Relaxed structures from a DFT study of CHCCHCHCCHO adsorbed on W(110)

They can include metastable forms and reference structures, such as a clean host or a free molecule. Learned potentials proposed many of the starting structures, and made any amorphous part.

A slab (C6H4OW64), relaxed in rev-vdW-DF2 with the first 32 atoms held:
75
Lattice="10.9878 0 0 -3.6626 10.3594 0 0 0 22.5" pbc="T T F"
W 0 0 6
W 2.747 0 6
W 5.494 0 6
W 8.241 0 6
W -0.916 2.59 6
W 1.831 2.59 6
W 4.578 2.59 6
W 7.325 2.59 6
W -1.831 5.18 6
W 0.916 5.18 6
W 3.663 5.18 6
W 6.41 5.18 6
W -2.747 7.769 6
W 0 7.769 6
W 2.747 7.769 6
W 5.494 7.769 6
W 0.916 1.295 8.243
W 3.663 1.295 8.243
W 6.41 1.295 8.243
W 9.156 1.295 8.243
W 0 3.885 8.243
W 2.747 3.885 8.243
W 5.494 3.885 8.243
W 8.241 3.885 8.243
W -0.916 6.475 8.243
W 1.831 6.475 8.243
W 4.578 6.475 8.243
W 7.325 6.475 8.243
W -1.831 9.064 8.243
W 0.916 9.064 8.243
W 3.663 9.064 8.243
W 6.41 9.064 8.243
W -1.807 5.203 10.448
W 2.732 0.002 10.49
W 1.825 2.599 10.501
W 4.585 2.591 10.516
W 7.326 2.579 10.514
W 10.073 2.582 10.516
W 0.939 5.181 10.485
W 3.683 5.178 10.484
W 6.413 5.178 10.492
W 0.003 7.774 10.484
W 2.751 7.759 10.494
W 5.488 7.763 10.493
W 8.235 7.774 10.484
W 1.825 10.34 10.471
W 7.296 10.346 10.463
W 4.563 10.356 10.494
W 8.246 3.984 12.616
W 4.579 6.43 12.649
W -0.911 6.524 12.626
W 1.842 6.479 12.642
W 0.921 9.064 12.644
W 6.409 9.078 12.645
W 0.867 1.245 12.69
W 3.645 1.242 12.673
W 6.395 1.246 12.713
W 2.779 3.861 12.719
W 5.472 3.854 12.734
W 0.004 3.972 12.727
W 7.32 6.507 12.657
W -1.831 9.044 12.651
W 3.669 9.072 12.66
W 9.165 1.301 12.768
C 2.409 2.163 14.208
C 1.117 2.793 14.163
O 6.336 2.608 14.33
C 8.815 2.694 14.428
C 7.521 3.249 14.699
C -1.14 3.574 14.997
C 0.27 3.553 15.035
H 2.794 1.859 15.195
H 7.355 3.972 15.506
H -1.543 4.392 15.613
H 0.737 4.301 15.686

A slab (C6H4OW64), relaxed in rev-vdW-DF2 with the first 32 atoms held:
75
Lattice="10.9878 0 0 -3.6626 10.3594 0 0 0 22.5" pbc="T T F"
W 0 0 6
W 2.747 0 6
W 5.494 0 6
W 8.241 0 6
W -0.916 2.59 6
W 1.831 2.59 6
W 4.578 2.59 6
W 7.325 2.59 6
W -1.831 5.18 6
W 0.916 5.18 6
W 3.663 5.18 6
W 6.41 5.18 6
W -2.747 7.769 6
W 0 7.769 6
W 2.747 7.769 6
W 5.494 7.769 6
W 0.916 1.295 8.243
W 3.663 1.295 8.243
W 6.41 1.295 8.243
W 9.156 1.295 8.243
W 0 3.885 8.243
W 2.747 3.885 8.243
W 5.494 3.885 8.243
W 8.241 3.885 8.243
W -0.916 6.475 8.243
W 1.831 6.475 8.243
W 4.578 6.475 8.243
W 7.325 6.475 8.243
W -1.831 9.064 8.243
W 0.916 9.064 8.243
W 3.663 9.064 8.243
W 6.41 9.064 8.243
W -1.814 5.202 10.438
W 2.741 0.002 10.49
W 8.246 0.006 10.519
W 10.978 0.016 10.485
W 1.825 2.579 10.49
W 4.581 2.574 10.494
W 7.321 2.593 10.533
W 10.061 2.607 10.506
W 0.924 5.174 10.484
W 3.661 5.156 10.471
W 6.41 5.18 10.516
W 2.755 7.748 10.493
W -2.746 7.801 10.468
W 0.006 7.775 10.476
W 5.499 7.769 10.505
W 1.817 10.351 10.473
W 0.878 1.278 12.647
W 3.665 1.284 12.649
W 2.737 3.873 12.643
W -0.877 6.484 12.612
W -1.838 9.071 12.637
W 0.907 9.052 12.643
W 6.37 1.244 12.713
W 9.159 1.263 12.727
W 5.459 3.825 12.748
W 0.021 3.901 12.661
W 8.301 4.004 12.717
W 4.553 6.371 12.748
W 1.824 6.451 12.659
W 7.413 6.514 12.667
W 3.598 9.031 12.65
W 6.382 9.023 12.751
C 5.991 7.295 14.157
C 4.854 8.188 14.197
O 7.775 1.392 14.353
C 6.904 3.651 14.372
C 7.192 5.078 14.612
C 7.921 2.732 14.712
C 5.942 5.938 14.664
H 4.376 8.355 15.178
H 7.948 5.332 15.374
H 8.624 2.886 15.538
H 5.235 5.699 15.473

A slab (C6H4OW64), relaxed in rev-vdW-DF2 with the first 32 atoms held:
75
Lattice="10.9878 0 0 -3.6626 10.3594 0 0 0 22.5" pbc="T T F"
W 0 0 6
W 2.747 0 6
W 5.494 0 6
W 8.241 0 6
W -0.916 2.59 6
W 1.831 2.59 6
W 4.578 2.59 6
W 7.325 2.59 6
W -1.831 5.18 6
W 0.916 5.18 6
W 3.663 5.18 6
W 6.41 5.18 6
W -2.747 7.769 6
W 0 7.769 6
W 2.747 7.769 6
W 5.494 7.769 6
W 0.916 1.295 8.243
W 3.663 1.295 8.243
W 6.41 1.295 8.243
W 9.156 1.295 8.243
W 0 3.885 8.243
W 2.747 3.885 8.243
W 5.494 3.885 8.243
W 8.241 3.885 8.243
W -0.916 6.475 8.243
W 1.831 6.475 8.243
W 4.578 6.475 8.243
W 7.325 6.475 8.243
W -1.831 9.064 8.243
W 0.916 9.064 8.243
W 3.663 9.064 8.243
W 6.41 9.064 8.243
W 2.732 0.01 10.5
W -0.902 2.585 10.51
W 1.815 2.592 10.513
W 4.576 2.575 10.458
W 7.32 2.575 10.486
W -1.817 5.195 10.489
W 0.916 5.188 10.482
W 3.673 5.167 10.503
W 6.415 5.18 10.5
W -2.733 7.776 10.47
W 0.005 7.775 10.491
W 2.751 7.766 10.491
W 5.508 7.757 10.503
W 4.569 10.345 10.46
W 1.827 10.358 10.492
W 7.31 10.35 10.489
W 3.7 1.323 12.635
W 6.403 1.276 12.64
W 2.787 3.909 12.615
W 1.843 6.473 12.645
W -1.853 9.062 12.645
W 3.686 9.07 12.634
W 6.416 9.052 12.634
W 9.139 1.304 12.725
W 5.519 3.858 12.714
W 8.274 3.893 12.655
W -0.888 6.48 12.652
W 4.585 6.482 12.7
W 7.366 6.475 12.737
W 0.915 9.065 12.656
W 0.932 1.285 12.761
W -0.007 3.947 12.759
C 5.859 5.578 14.199
C 7.017 4.701 14.267
O 0.681 2.558 14.356
C 9.255 2.884 14.36
C -0.604 1.943 14.552
H 5.417 5.863 15.171
H 10.391 1.331 15.464
C 7.509 4.182 15.535
C 8.552 3.305 15.564
H 8.902 2.909 16.524
H 7.008 4.483 16.462

A slab (C6H4OW64), relaxed in rev-vdW-DF2 with the first 32 atoms held:
75
Lattice="10.9878 0 0 -3.6626 10.3594 0 0 0 22.5" pbc="T T F"
W 0 0 6
W 2.747 0 6
W 5.494 0 6
W 8.241 0 6
W -0.916 2.59 6
W 1.831 2.59 6
W 4.578 2.59 6
W 7.325 2.59 6
W -1.831 5.18 6
W 0.916 5.18 6
W 3.663 5.18 6
W 6.41 5.18 6
W -2.747 7.769 6
W 0 7.769 6
W 2.747 7.769 6
W 5.494 7.769 6
W 0.916 1.295 8.243
W 3.663 1.295 8.243
W 6.41 1.295 8.243
W 9.156 1.295 8.243
W 0 3.885 8.243
W 2.747 3.885 8.243
W 5.494 3.885 8.243
W 8.241 3.885 8.243
W -0.916 6.475 8.243
W 1.831 6.475 8.243
W 4.578 6.475 8.243
W 7.325 6.475 8.243
W -1.831 9.064 8.243
W 0.916 9.064 8.243
W 3.663 9.064 8.243
W 6.41 9.064 8.243
W 0.008 -0.001 10.51
W 8.239 0.005 10.505
W -0.91 2.6 10.467
W 1.842 2.579 10.496
W 4.593 2.601 10.472
W 7.338 2.583 10.5
W 0.918 5.169 10.484
W 3.667 5.179 10.485
W 6.416 5.183 10.491
W 9.155 5.169 10.495
W -0.019 7.752 10.467
W 2.728 7.756 10.469
W 5.487 7.776 10.496
W 8.235 7.765 10.478
W -0.902 10.344 10.512
W 1.835 10.351 10.522
W 0.01 3.852 12.648
W 2.76 3.914 12.648
W 5.498 3.919 12.641
W 8.247 3.893 12.647
W -0.897 6.456 12.629
W 1.843 6.475 12.643
W 7.341 6.5 12.647
W 0.881 1.329 12.663
W 9.188 1.297 12.713
W 3.674 1.374 12.688
W 6.395 1.365 12.742
W 4.595 6.455 12.656
W 0.949 8.992 12.744
W 3.685 9.019 12.692
W 6.442 9.036 12.692
W -1.791 9.069 12.731
O 2.191 0.493 14.097
C 7.603 0.265 14.162
C 5.2 9.941 14.221
C 0.923 10.329 14.318
C -0.42 9.792 14.488
C 5.37 0.846 15.14
C 6.765 0.981 15.097
H 5.576 9.665 15.22
H -0.744 9.345 15.439
H 7.223 1.725 15.755
H 4.842 1.497 15.85

A slab (C6H4OW64), relaxed in rev-vdW-DF2 with the first 32 atoms held:
75
Lattice="10.9878 0 0 -3.6626 10.3594 0 0 0 22.5" pbc="T T F"
W 0 0 6
W 2.747 0 6
W 5.494 0 6
W 8.241 0 6
W -0.916 2.59 6
W 1.831 2.59 6
W 4.578 2.59 6
W 7.325 2.59 6
W -1.831 5.18 6
W 0.916 5.18 6
W 3.663 5.18 6
W 6.41 5.18 6
W -2.747 7.769 6
W 0 7.769 6
W 2.747 7.769 6
W 5.494 7.769 6
W 0.916 1.295 8.243
W 3.663 1.295 8.243
W 6.41 1.295 8.243
W 9.156 1.295 8.243
W 0 3.885 8.243
W 2.747 3.885 8.243
W 5.494 3.885 8.243
W 8.241 3.885 8.243
W -0.916 6.475 8.243
W 1.831 6.475 8.243
W 4.578 6.475 8.243
W 7.325 6.475 8.243
W -1.831 9.064 8.243
W 0.916 9.064 8.243
W 3.663 9.064 8.243
W 6.41 9.064 8.243
W 2.752 0.013 10.471
W 1.828 2.59 10.483
W 4.573 2.595 10.479
W 7.322 2.579 10.482
W 10.053 2.596 10.511
W 0.923 5.206 10.457
W 3.664 5.182 10.482
W 6.413 5.158 10.482
W 9.149 5.18 10.537
W -2.738 7.761 10.513
W -0.013 7.781 10.498
W 2.751 7.774 10.485
W 5.504 7.757 10.497
W -3.658 10.358 10.493
W 1.823 10.354 10.493
W 4.583 10.35 10.47
W 3.641 1.286 12.647
W 6.362 1.29 12.616
W 2.76 3.88 12.648
W 5.506 3.897 12.649
W 1.853 6.48 12.634
W 0.921 9.055 12.643
W 3.663 9.066 12.636
W 0.938 1.296 12.67
W 9.185 1.274 12.689
W 0.106 3.851 12.665
W 4.556 6.476 12.656
W 7.276 6.49 12.724
W -1.824 9.108 12.697
W 6.368 9.098 12.685
W 8.15 3.904 12.799
W -0.857 6.469 12.789
C -2.285 7.365 14.175
C 7.615 8.291 14.219
O 8.835 2.472 14.326
C -1.312 4.627 14.272
C -0.946 3.232 14.549
C -0.793 5.675 15.12
C -1.292 6.97 15.138
H 7.26 8.594 15.218
H -0.43 2.943 15.477
H 0.053 5.431 15.773
H -0.83 7.723 15.784
